Relaxed surfaces of BiNdTe (P4/nmm)

Miller indices refer to the conventional cell with roughly a = 4.5 Å, c = 9.4 Å. A slab's termination, or an adsorbate's site, needn't be the most stable one. Unless it was free, the lattice is the bulk crystal's, which may come from another functional.

A (001) slab (4 Bi, 4 Nd and 4 Te atoms), relaxed in r2SCAN+rVV10:
12
Lattice="4.4235 0 0 0 4.4235 0 0 0 32.2721" pbc="T T F"
Te 3.318 3.318 7.693
Nd 1.106 1.106 8.665
Bi 3.318 1.106 11.352
Bi 1.106 3.318 11.352
Nd 3.318 3.318 14.063
Te 1.106 1.106 14.934
Te 3.318 3.318 17.338
Nd 1.106 1.106 18.209
Bi 3.318 1.106 20.92
Bi 1.106 3.318 20.92
Nd 3.318 3.318 23.607
Te 1.106 1.106 24.579

A (111) slab (10 Bi, 10 Nd and 10 Te atoms), relaxed in r2SCAN+rVV10:
30
Lattice="6.2558 0 0 3.1279 10.0755 0 0 0 28.7017" pbc="T T F"
Te 3.128 2.857 7.905
Nd 6.256 2.142 8.177
Bi 4.667 9.062 8.347
Bi 7.844 9.062 8.347
Te 6.256 5.219 8.784
Nd 3.128 5.927 9.157
Nd 3.128 1.086 10.722
Te 6.256 1.94 11.163
Bi 4.696 8.154 11.292
Bi 7.815 8.154 11.292
Te 3.128 4.217 11.759
Nd 6.256 5.084 12.015
Nd 6.256 0.112 13.735
Te 3.128 0.983 13.965
Bi 4.675 7.162 14.351
Bi 7.836 7.162 14.351
Te 6.256 3.267 14.737
Nd 3.128 4.137 14.967
Nd 6.256 9.241 16.687
Te 6.256 0.032 16.943
Bi 4.696 6.171 17.409
Bi 7.815 6.171 17.409
Te 3.128 2.309 17.539
Nd 6.256 3.163 17.98
Nd 3.128 8.398 19.545
Te 6.256 9.106 19.917
Bi 4.667 5.263 20.354
Bi 7.844 5.263 20.354
Nd 3.128 2.108 20.525
Te 6.256 1.392 20.797

A (110) slab (20 Bi, 20 Nd and 20 Te atoms), relaxed in r2SCAN+rVV10:
60
Lattice="6.2558 0 0 0 19.1554 0 0 0 31.1594" pbc="T T F"
Bi 1.564 0 7.807
Bi 4.692 0 7.807
Te 3.128 6.055 9.222
Te 0 13.1 9.222
Te 0 3.546 9.331
Te 3.128 15.61 9.331
Nd 3.128 2.76 9.491
Nd 0 16.395 9.491
Nd 0 6.645 9.664
Nd 3.128 12.51 9.664
Bi 1.564 9.578 10.747
Bi 4.692 9.578 10.747
Bi 1.564 0 10.848
Bi 4.692 0 10.848
Nd 0 2.684 12.459
Te 3.128 3.596 12.487
Nd 3.128 6.887 12.456
Nd 0 12.269 12.456
Te 0 15.559 12.487
Nd 3.128 16.472 12.459
Te 0 5.944 12.583
Te 3.128 13.211 12.583
Bi 1.564 9.578 13.879
Bi 4.692 9.578 13.879
Bi 1.564 0 14.076
Bi 4.692 0 14.076
Nd 3.128 2.672 15.552
Te 0 3.587 15.602
Te 3.128 5.991 15.558
Nd 0 6.906 15.607
Nd 3.128 12.25 15.607
Te 0 13.165 15.558
Te 3.128 15.569 15.602
Nd 0 16.483 15.552
Bi 1.564 9.578 17.084
Bi 4.692 9.578 17.084
Bi 1.564 0 17.281
Bi 4.692 0 17.281
Te 3.128 3.634 18.576
Te 0 15.522 18.576
Nd 0 2.691 18.704
Te 0 5.981 18.673
Nd 3.128 6.894 18.701
Nd 0 12.261 18.701
Te 3.128 13.174 18.673
Nd 3.128 16.465 18.704
Bi 1.564 9.578 20.312
Bi 4.692 9.578 20.312
Bi 1.564 0 20.413
Bi 4.692 0 20.413
Nd 3.128 2.932 21.495
Nd 0 16.223 21.495
Nd 0 6.818 21.668
Nd 3.128 12.338 21.668
Te 3.128 6.032 21.828
Te 0 13.124 21.828
Te 0 3.523 21.937
Te 3.128 15.633 21.937
Bi 1.564 9.578 23.352
Bi 4.692 9.578 23.352
